Relaxed point defects in Zr3N (R-3c)

Each is one defect in a periodic cell, named by the atoms that it adds and removes. Nearby atoms may have rearranged, and its site needn't be the most stable one. Unless it was free, the lattice is the bulk crystal's, which may come from another functional.

Cu in place of one Zr atom (CuN12Zr35), relaxed in r2SCAN:
48
Lattice="2.836 8.1868 -5.2393 8.5079 1.6374 5.2393 8.5079 -1.6374 -5.2393" pbc="T T T"
Zr 10.521 1.668 -6.559
Zr 10.35 4.884 -6.569
Zr 7.652 6.55 -6.552
Zr 7.515 3.359 -6.545
Cu 13.102 6.564 -6.543
N 11.365 3.338 -5.261
N 14.21 8.134 -5.254
N 5.666 3.287 -5.231
N 8.503 8.182 -5.234
N 19.835 8.176 -5.234
Zr 9.373 -0.006 -3.965
Zr 12.349 8.066 -3.995
Zr 17.972 8.114 -3.951
Zr 6.669 1.706 -3.916
Zr 12.351 1.734 -3.948
Zr 3.836 3.22 -3.908
Zr 9.509 3.19 -3.934
Zr 15.183 3.187 -3.925
Zr 6.558 4.884 -3.927
Zr 12.195 4.935 -3.904
Zr 9.466 6.62 -3.912
Zr 15.128 6.601 -3.935
Zr 3.846 6.685 -3.853
Zr 6.624 8.132 -3.926
N 2.834 1.633 -2.615
N 8.534 1.579 -2.612
N 14.179 1.623 -2.608
N 17.005 6.55 -2.631
N 5.713 6.592 -2.605
N 11.326 6.565 -2.623
Zr 7.524 0.019 -1.297
Zr 1.853 0.071 -1.285
Zr 13.165 0.083 -1.323
Zr 10.387 1.486 -1.333
Zr 4.689 1.557 -1.308
Zr 16.023 1.57 -1.304
Zr 7.679 3.241 -1.305
Zr 13.322 3.276 -1.305
Zr 10.36 4.967 -1.321
Zr 4.72 5.067 -1.288
Zr 7.503 6.457 -1.297
Zr 13.194 6.485 -1.328
Zr 10.509 8.185 -1.308
N 8.52 4.913 -0.011
Zr 6.535 1.627 1.303
Zr 12.214 1.664 1.312
Zr 9.509 3.338 1.296
Zr 9.37 6.546 1.317

Cu in place of one N atom (CuN11Zr36), relaxed in r2SCAN:
48
Lattice="2.836 8.1868 -5.2393 8.5079 1.6374 5.2393 8.5079 -1.6374 -5.2393" pbc="T T T"
Zr 10.354 4.828 -6.553
Zr 10.52 1.62 -6.539
Zr 13.313 6.547 -6.539
Zr 7.685 6.555 -6.532
N 5.689 3.269 -5.236
N 11.355 3.321 -5.246
N 8.551 8.179 -5.238
Zr 6.723 1.707 -3.96
Zr 15.146 3.232 -3.961
Zr 12.337 1.775 -3.935
Zr 3.869 3.157 -3.915
Zr 9.517 3.245 -3.932
Zr 6.538 4.881 -3.931
Zr 12.201 4.945 -3.913
Zr 9.496 6.613 -3.937
Zr 15.126 6.656 -3.93
Zr 6.652 8.059 -3.949
Zr 12.311 8.124 -3.924
Zr 17.814 8.174 -3.859
Zr 9.674 0.189 -3.75
Zr 3.798 6.306 -3.778
N 2.848 1.642 -2.624
N 8.514 1.66 -2.607
N 14.147 1.651 -2.638
N 5.67 6.543 -2.618
N 16.996 6.533 -2.622
N 11.341 6.561 -2.606
Zr 13.145 0.107 -1.353
Zr 15.986 1.762 -1.444
Zr 10.28 8.104 -1.4
Zr 7.556 0.067 -1.311
Zr 4.726 1.539 -1.313
Zr 10.362 1.618 -1.26
Zr 7.645 3.275 -1.324
Zr 13.317 3.307 -1.302
Zr 4.701 4.964 -1.269
Zr 10.34 4.994 -1.278
Zr 16.002 5.001 -1.325
Zr 7.51 6.461 -1.316
Zr 13.151 6.469 -1.279
N 11.301 0.02 -0.006
N 8.488 4.889 0.007
Cu 0.167 0.068 0.067
Zr 6.519 1.646 1.294
Zr 12.23 1.634 1.263
Zr 9.481 3.343 1.318
Zr 9.305 6.543 1.33
Zr 10.626 1.563 3.761

Ca in place of one Zr atom (CaN12Zr35), relaxed in r2SCAN:
48
Lattice="2.836 8.1868 -5.2393 8.5079 1.6374 5.2393 8.5079 -1.6374 -5.2393" pbc="T T T"
Zr 9.521 6.476 -9.157
N 8.51 4.92 -7.859
Zr 10.505 1.651 -6.543
Zr 10.32 4.797 -6.544
Zr 7.643 6.55 -6.546
Ca 13.233 6.552 -6.547
N 11.375 3.303 -5.242
N 8.514 8.183 -5.235
Zr 9.354 0.034 -3.998
Zr 6.573 4.88 -3.962
Zr 6.675 8.09 -3.951
Zr 6.662 1.717 -3.921
Zr 12.32 1.689 -3.926
Zr 3.833 3.202 -3.931
Zr 9.495 3.204 -3.929
Zr 15.152 3.214 -3.935
Zr 12.186 4.885 -3.856
Zr 3.84 6.6 -3.946
Zr 9.523 6.633 -3.936
Zr 15.182 6.651 -3.905
Zr 12.348 8.142 -3.91
N 5.711 6.495 -2.672
N 2.832 1.646 -2.607
N 8.539 1.62 -2.612
N 14.178 1.627 -2.621
N 11.343 6.568 -2.61
Zr 1.852 0.083 -1.292
Zr 7.488 0.119 -1.312
Zr 13.192 0.117 -1.282
Zr 4.685 1.576 -1.3
Zr 10.387 1.608 -1.284
Zr 16.024 1.565 -1.315
Zr 7.677 3.271 -1.302
Zr 13.33 3.273 -1.317
Zr 4.715 4.949 -1.329
Zr 10.355 4.993 -1.299
Zr 16.028 4.971 -1.321
Zr 7.52 6.433 -1.334
Zr 13.198 6.475 -1.324
Zr 10.482 8.192 -1.309
N 8.505 4.926 0.004
N 14.18 4.908 -0.009
N 11.34 9.814 -0.006
N 11.382 0.06 0.056
Zr 6.534 1.644 1.307
Zr 12.239 1.676 1.349
Zr 9.501 3.368 1.318
Zr 9.369 6.55 1.311

Ca in place of one N atom (CaN11Zr36), relaxed in r2SCAN:
48
Lattice="2.836 8.1868 -5.2393 8.5079 1.6374 5.2393 8.5079 -1.6374 -5.2393" pbc="T T T"
Zr 10.355 4.82 -6.58
Zr 13.336 6.55 -6.555
Zr 10.511 1.592 -6.532
Zr 7.657 6.563 -6.514
N 11.351 3.317 -5.255
N 5.672 3.275 -5.239
N 8.566 8.178 -5.234
Zr 6.753 1.668 -3.988
Zr 15.147 3.239 -3.985
Zr 9.484 6.579 -3.977
Zr 12.333 1.767 -3.924
Zr 3.884 3.158 -3.91
Zr 9.519 3.244 -3.946
Zr 6.551 4.852 -3.926
Zr 12.199 4.942 -3.932
Zr 15.087 6.646 -3.923
Zr 6.643 8.068 -3.936
Zr 12.294 8.117 -3.909
Zr 17.65 8.246 -3.766
Zr 9.704 0.228 -3.742
Zr 3.874 6.239 -3.73
N 2.885 1.667 -2.626
N 8.517 1.674 -2.603
N 14.133 1.663 -2.644
N 5.718 6.524 -2.595
N 11.335 6.512 -2.636
N 16.967 6.52 -2.613
Zr 2.202 -0.06 -1.473
Zr 15.978 1.948 -1.51
Zr 10.148 7.959 -1.497
Zr 7.558 0.069 -1.33
Zr 13.209 0.119 -1.303
Zr 4.765 1.541 -1.316
Zr 10.368 1.608 -1.262
Zr 7.653 3.245 -1.307
Zr 13.301 3.335 -1.313
Zr 4.704 4.948 -1.254
Zr 10.333 4.943 -1.293
Zr 15.968 5.029 -1.329
Zr 7.519 6.42 -1.315
Zr 13.099 6.519 -1.252
Ca 0 0 0
N 11.286 0.009 -0.006
N 8.501 4.87 0.016
Zr 6.516 1.637 1.316
Zr 12.194 1.624 1.274
Zr 9.497 3.367 1.34
Zr 9.34 6.595 1.292

Sc in place of one Zr atom (N12ScZr35), relaxed in r2SCAN:
48
Lattice="2.836 8.1868 -5.2393 8.5079 1.6374 5.2393 8.5079 -1.6374 -5.2393" pbc="T T T"
Zr 9.499 6.479 -9.169
N 8.512 4.918 -7.858
Zr 10.5 1.648 -6.548
Zr 7.522 3.353 -6.546
Zr 10.353 4.84 -6.547
Zr 7.651 6.552 -6.547
Sc 13.331 6.552 -6.547
N 5.674 3.282 -5.236
N 11.357 3.291 -5.241
N 8.514 8.186 -5.237
N 14.185 8.172 -5.243
Zr 9.363 0.011 -3.954
Zr 6.665 1.719 -3.925
Zr 12.336 1.715 -3.93
Zr 3.83 3.205 -3.923
Zr 9.501 3.202 -3.929
Zr 15.171 3.202 -3.928
Zr 6.538 4.913 -3.929
Zr 12.198 4.909 -3.902
Zr 3.835 6.637 -3.915
Zr 9.501 6.627 -3.925
Zr 15.171 6.625 -3.925
Zr 6.663 8.117 -3.931
Zr 12.343 8.106 -3.939
N 2.839 1.637 -2.616
N 8.521 1.63 -2.617
N 14.184 1.634 -2.619
N 5.679 6.57 -2.612
N 11.344 6.557 -2.615
Zr 1.853 0.08 -1.299
Zr 7.519 0.077 -1.311
Zr 13.195 0.093 -1.3
Zr 4.688 1.564 -1.308
Zr 10.367 1.555 -1.308
Zr 16.031 1.568 -1.311
Zr 7.662 3.272 -1.308
Zr 13.326 3.275 -1.306
Zr 4.697 5 -1.309
Zr 10.361 4.987 -1.304
Zr 7.524 6.46 -1.315
Zr 13.196 6.476 -1.315
Zr 10.491 8.19 -1.308
N 8.513 4.917 0.003
Zr 6.537 1.639 1.307
Zr 12.208 1.644 1.313
Zr 9.503 3.351 1.31
Zr 9.373 6.551 1.317
N 8.507 1.636 5.238

Sc in place of one N atom (N11ScZr36), relaxed in r2SCAN:
48
Lattice="2.836 8.1868 -5.2393 8.5079 1.6374 5.2393 8.5079 -1.6374 -5.2393" pbc="T T T"
Sc 11.355 6.541 -9.46
Zr 10.527 1.706 -6.622
Zr 10.359 4.902 -6.632
Zr 13.285 6.524 -6.643
Zr 7.596 6.536 -6.514
N 5.731 3.223 -5.258
N 11.365 3.372 -5.289
N 8.527 8.171 -5.262
N 14.095 8.161 -5.293
Zr 6.791 1.665 -3.991
Zr 12.372 1.816 -3.968
Zr 9.542 3.319 -3.953
Zr 9.511 6.646 -3.956
Zr 15.046 6.596 -3.958
Zr 6.629 8.044 -3.969
Zr 12.283 8.122 -3.969
Zr 3.924 3.094 -3.943
Zr 15.188 3.215 -3.947
Zr 6.615 4.822 -3.94
Zr 12.206 4.959 -3.931
Zr 17.464 8.291 -3.872
Zr 9.82 0.374 -3.849
Zr 3.934 6.047 -3.833
N 14.183 1.623 -2.649
N 8.541 1.71 -2.613
N 5.741 6.494 -2.62
N 16.939 6.539 -2.625
N 11.356 6.585 -2.617
Zr 1.929 0.057 -1.352
Zr 7.548 0.065 -1.383
Zr 13.119 0.073 -1.399
Zr 16.033 1.637 -1.396
Zr 16.039 4.975 -1.353
Zr 10.358 8.153 -1.377
Zr 4.685 1.516 -1.33
Zr 10.371 1.634 -1.285
Zr 13.363 3.244 -1.303
Zr 7.674 3.284 -1.317
Zr 4.737 4.956 -1.267
Zr 10.373 5.028 -1.289
Zr 7.535 6.465 -1.328
Zr 13.197 6.45 -1.313
N 8.525 4.923 0.007
Zr 6.52 1.64 1.255
Zr 12.104 1.597 1.281
Zr 9.492 3.377 1.304
Zr 9.339 6.632 1.272
N 11.337 3.28 2.614

Bi in place of one Zr atom (BiN12Zr35), relaxed in r2SCAN:
48
Lattice="2.836 8.1868 -5.2393 8.5079 1.6374 5.2393 8.5079 -1.6374 -5.2393" pbc="T T T"
Zr 10.307 4.819 -6.597
Zr 7.624 6.549 -6.55
Bi 12.99 6.55 -6.552
Zr 10.494 1.67 -6.543
N 11.366 3.327 -5.26
N 8.472 8.182 -5.221
Zr 6.634 4.828 -4.033
Zr 15.125 6.651 -3.961
Zr 9.388 -0.037 -3.929
Zr 6.691 1.689 -3.917
Zr 12.343 1.754 -3.939
Zr 3.855 3.193 -3.943
Zr 9.519 3.184 -3.927
Zr 15.183 3.172 -3.934
Zr 12.204 4.968 -3.936
Zr 3.828 6.56 -3.944
Zr 9.488 6.63 -3.919
Zr 6.62 8.077 -3.899
Zr 18 8.111 -3.938
Zr 12.331 8.18 -3.919
N 5.798 6.273 -2.761
N 8.548 1.593 -2.604
N 14.17 1.629 -2.604
N 2.82 1.68 -2.578
N 11.339 6.586 -2.629
N 16.976 6.556 -2.643
Zr 16.016 4.967 -1.353
Zr 1.85 0.09 -1.283
Zr 7.481 0.087 -1.259
Zr 13.152 0.066 -1.327
Zr 4.675 1.586 -1.272
Zr 10.392 1.589 -1.292
Zr 16.018 1.552 -1.299
Zr 7.705 3.238 -1.284
Zr 13.337 3.277 -1.339
Zr 4.718 4.963 -1.313
Zr 10.355 4.986 -1.326
Zr 7.488 6.471 -1.299
Zr 13.199 6.473 -1.335
Zr 10.48 8.188 -1.31
N 8.509 4.911 -0.021
N 14.175 4.874 -0.029
N 11.339 9.793 0.012
N 11.47 0.265 0.145
Zr 6.501 1.632 1.329
Zr 9.519 3.383 1.328
Zr 9.338 6.552 1.285
Zr 12.286 1.713 1.422

Bi in place of one N atom (BiN11Zr36), relaxed in r2SCAN:
48
Lattice="2.836 8.1868 -5.2393 8.5079 1.6374 5.2393 8.5079 -1.6374 -5.2393" pbc="T T T"
Zr 9.277 6.502 -8.978
Zr 10.516 1.568 -6.532
Zr 10.343 4.787 -6.53
Zr 7.709 6.547 -6.486
Zr 13.316 6.542 -6.507
N 5.688 3.27 -5.235
N 11.33 3.3 -5.249
N 8.547 8.184 -5.228
Zr 6.76 1.702 -3.973
Zr 12.322 1.79 -3.952
Zr 15.11 3.281 -4.018
Zr 3.891 3.132 -3.921
Zr 9.504 3.255 -3.913
Zr 6.533 4.867 -3.922
Zr 12.176 4.95 -3.924
Zr 9.475 6.574 -3.949
Zr 15.1 6.674 -3.901
Zr 6.632 8.041 -3.943
Zr 12.313 8.12 -3.945
Zr 3.766 6.195 -3.655
Zr 9.796 0.254 -3.502
N 14.096 1.692 -2.685
N 5.665 6.524 -2.591
N 16.958 6.515 -2.589
N 11.327 6.554 -2.634
N 8.525 1.701 -2.543
Zr 15.94 1.892 -1.627
Zr 10.203 8.071 -1.507
Zr 13.138 0.118 -1.38
Zr 7.561 0.082 -1.277
Zr 4.745 1.53 -1.327
Zr 7.636 3.289 -1.307
Zr 13.294 3.339 -1.329
Zr 10.328 5.008 -1.271
Zr 15.976 5.003 -1.32
Zr 7.505 6.464 -1.325
Zr 13.101 6.476 -1.268
Zr 10.394 1.693 -1.185
Zr 4.706 4.927 -1.241
N 11.321 0.023 -0.006
Bi 0.253 0.153 -0.004
N 8.484 4.906 0.009
Zr 12.323 1.639 1.211
Zr 6.492 1.652 1.279
Zr 9.485 3.35 1.299
Zr 9.289 6.542 1.348
N 11.381 3.26 2.58
Zr 10.792 1.411 3.542

Ti in place of one Zr atom (N12TiZr35), relaxed in r2SCAN:
48
Lattice="2.836 8.1868 -5.2393 8.5079 1.6374 5.2393 8.5079 -1.6374 -5.2393" pbc="T T T"
Zr 10.492 1.645 -6.553
Zr 10.36 4.872 -6.555
Zr 7.516 3.362 -6.536
Zr 7.648 6.55 -6.549
Ti 13.431 6.55 -6.548
N 14.159 8.115 -5.289
N 8.501 -1.635 -5.235
N 5.669 3.286 -5.228
N 11.346 3.296 -5.247
Zr 12.332 8.078 -3.969
Zr 9.37 -0.011 -3.926
Zr 6.664 1.718 -3.925
Zr 12.346 1.734 -3.939
Zr 3.822 3.203 -3.918
Zr 9.502 3.197 -3.932
Zr 15.183 3.189 -3.924
Zr 6.511 4.933 -3.905
Zr 12.205 4.929 -3.939
Zr 9.477 6.623 -3.918
Zr 15.153 6.6 -3.945
Zr 3.823 6.661 -3.889
Zr 6.643 8.137 -3.914
Zr 17.984 8.112 -3.941
N 8.513 1.621 -2.618
N 14.181 1.637 -2.619
N 11.337 6.547 -2.622
N 17.008 6.548 -2.62
N 5.651 6.621 -2.569
Zr 7.526 0.04 -1.307
Zr 1.847 0.075 -1.306
Zr 13.186 0.062 -1.323
Zr 10.358 1.518 -1.327
Zr 4.683 1.554 -1.317
Zr 16.027 1.564 -1.309
Zr 7.65 3.268 -1.313
Zr 13.317 3.274 -1.301
Zr 4.688 5.029 -1.298
Zr 10.358 4.982 -1.311
Zr 7.517 6.485 -1.298
Zr 13.188 6.474 -1.309
Zr 10.496 8.186 -1.309
N 5.665 0 -0.001
N 8.515 4.908 -0.001
Zr 6.531 1.634 1.305
Zr 12.182 1.615 1.286
Zr 9.5 3.335 1.301
Zr 9.367 6.549 1.317
N 11.344 3.263 2.614

Ti in place of one N atom (N11TiZr36), relaxed in r2SCAN:
48
Lattice="2.836 8.1868 -5.2393 8.5079 1.6374 5.2393 8.5079 -1.6374 -5.2393" pbc="T T T"
Ti 11.35 6.545 -9.395
Zr 10.523 1.711 -6.639
Zr 10.361 4.907 -6.637
Zr 13.277 6.525 -6.647
Zr 7.599 6.535 -6.519
N 5.72 3.232 -5.254
N 11.357 3.353 -5.291
N 8.526 8.176 -5.263
N 14.113 8.161 -5.293
Zr 6.765 1.679 -3.983
Zr 12.365 1.796 -3.969
Zr 9.533 3.309 -3.958
Zr 15.067 6.595 -3.963
Zr 9.518 6.65 -3.953
Zr 6.64 8.055 -3.97
Zr 12.299 8.117 -3.965
Zr 9.766 0.342 -3.87
Zr 3.905 3.112 -3.949
Zr 15.186 3.21 -3.941
Zr 6.608 4.838 -3.945
Zr 12.203 4.949 -3.943
Zr 3.929 6.111 -3.865
Zr 17.518 8.276 -3.888
N 14.185 1.624 -2.647
N 8.529 1.708 -2.616
N 5.737 6.507 -2.625
N 16.953 6.535 -2.629
N 11.356 6.582 -2.621
Zr 7.548 0.062 -1.383
Zr 13.117 0.064 -1.411
Zr 16.033 1.598 -1.35
Zr 16.045 4.97 -1.352
Zr 1.894 0.07 -1.314
Zr 4.677 1.522 -1.331
Zr 10.368 1.628 -1.288
Zr 13.362 3.236 -1.301
Zr 7.672 3.291 -1.318
Zr 4.732 4.959 -1.278
Zr 10.373 5.032 -1.295
Zr 13.212 6.434 -1.343
Zr 7.534 6.471 -1.329
Zr 10.408 8.174 -1.34
N 8.525 4.926 0.007
Zr 6.525 1.64 1.262
Zr 12.121 1.604 1.284
Zr 9.49 3.371 1.307
Zr 9.343 6.619 1.269
N 11.336 3.272 2.611

P in place of one Zr atom (N12PZr35), relaxed in r2SCAN:
48
Lattice="2.836 8.1868 -5.2393 8.5079 1.6374 5.2393 8.5079 -1.6374 -5.2393" pbc="T T T"
Zr 10.285 4.796 -6.608
Zr 7.609 6.544 -6.589
Zr 10.515 1.664 -6.539
P 12.025 6.543 -5.893
N 8.523 8.176 -5.26
N 5.692 3.287 -5.247
N 11.369 3.297 -5.246
Zr 9.382 -0.002 -3.999
Zr 6.7 1.726 -3.969
Zr 15.196 3.159 -3.967
Zr 6.625 4.879 -3.954
Zr 9.598 6.624 -4.011
Zr 15.127 6.621 -3.99
Zr 18.002 8.098 -3.974
Zr 12.353 1.702 -3.926
Zr 9.537 3.179 -3.909
Zr 3.865 3.265 -3.905
Zr 12.267 4.908 -3.902
Zr 3.893 6.686 -3.859
Zr 6.696 8.111 -3.935
Zr 12.403 8.171 -3.882
N 5.78 6.525 -2.682
N 16.979 6.546 -2.689
N 8.555 1.561 -2.631
N 14.211 1.624 -2.624
N 2.867 1.694 -2.6
N 11.386 6.557 -2.611
Zr 7.435 0.08 -1.389
Zr 10.404 4.953 -1.352
Zr 16.004 4.984 -1.373
Zr 7.556 6.423 -1.351
Zr 1.885 0.104 -1.276
Zr 13.232 0.101 -1.315
Zr 10.393 1.41 -1.296
Zr 4.703 1.607 -1.281
Zr 16.06 1.567 -1.321
Zr 7.709 3.229 -1.319
Zr 13.347 3.273 -1.315
Zr 4.721 5.139 -1.287
Zr 13.221 6.485 -1.3
Zr 10.521 8.18 -1.32
N 8.543 4.889 -0.043
N 11.354 9.793 -0.011
N 11.529 0.131 0.083
Zr 6.566 1.623 1.305
Zr 9.571 3.37 1.291
Zr 9.365 6.532 1.255
Zr 12.3 1.722 1.366

P in place of one N atom (N11PZr36), relaxed in r2SCAN:
48
Lattice="2.836 8.1868 -5.2393 8.5079 1.6374 5.2393 8.5079 -1.6374 -5.2393" pbc="T T T"
Zr 9.332 6.559 -9.02
N 8.487 4.896 -7.836
Zr 10.525 1.628 -6.563
Zr 10.355 4.824 -6.533
Zr 7.634 6.547 -6.515
Zr 13.33 6.546 -6.525
N 5.672 3.275 -5.239
N 11.352 3.281 -5.245
N 8.523 8.172 -5.233
Zr 15.146 3.23 -3.965
Zr 9.489 6.586 -3.957
Zr 6.701 1.726 -3.941
Zr 12.327 1.728 -3.933
Zr 3.853 3.187 -3.925
Zr 9.507 3.206 -3.939
Zr 6.538 4.893 -3.931
Zr 12.206 4.913 -3.926
Zr 15.146 6.648 -3.926
Zr 6.679 8.075 -3.909
Zr 12.326 8.11 -3.945
Zr 9.541 0.093 -3.773
Zr 3.827 6.429 -3.772
N 14.156 1.65 -2.647
N 8.504 1.656 -2.597
N 5.696 6.537 -2.592
N 11.348 6.53 -2.643
Zr 16.025 1.758 -1.467
Zr 10.31 8.094 -1.466
Zr 7.526 0.077 -1.294
Zr 13.173 0.112 -1.33
Zr 4.706 1.539 -1.314
Zr 10.363 1.601 -1.282
Zr 7.646 3.274 -1.313
Zr 13.314 3.294 -1.308
Zr 4.706 4.957 -1.274
Zr 10.345 4.981 -1.301
Zr 15.999 5 -1.314
Zr 7.524 6.459 -1.307
Zr 13.151 6.461 -1.299
P 0 0 0
N 11.328 0.015 -0.006
N 8.5 4.906 0.005
Zr 6.521 1.641 1.286
Zr 12.217 1.64 1.276
Zr 9.497 3.363 1.294
Zr 9.327 6.558 1.324
N 11.365 3.291 2.597
Zr 10.519 1.627 3.78
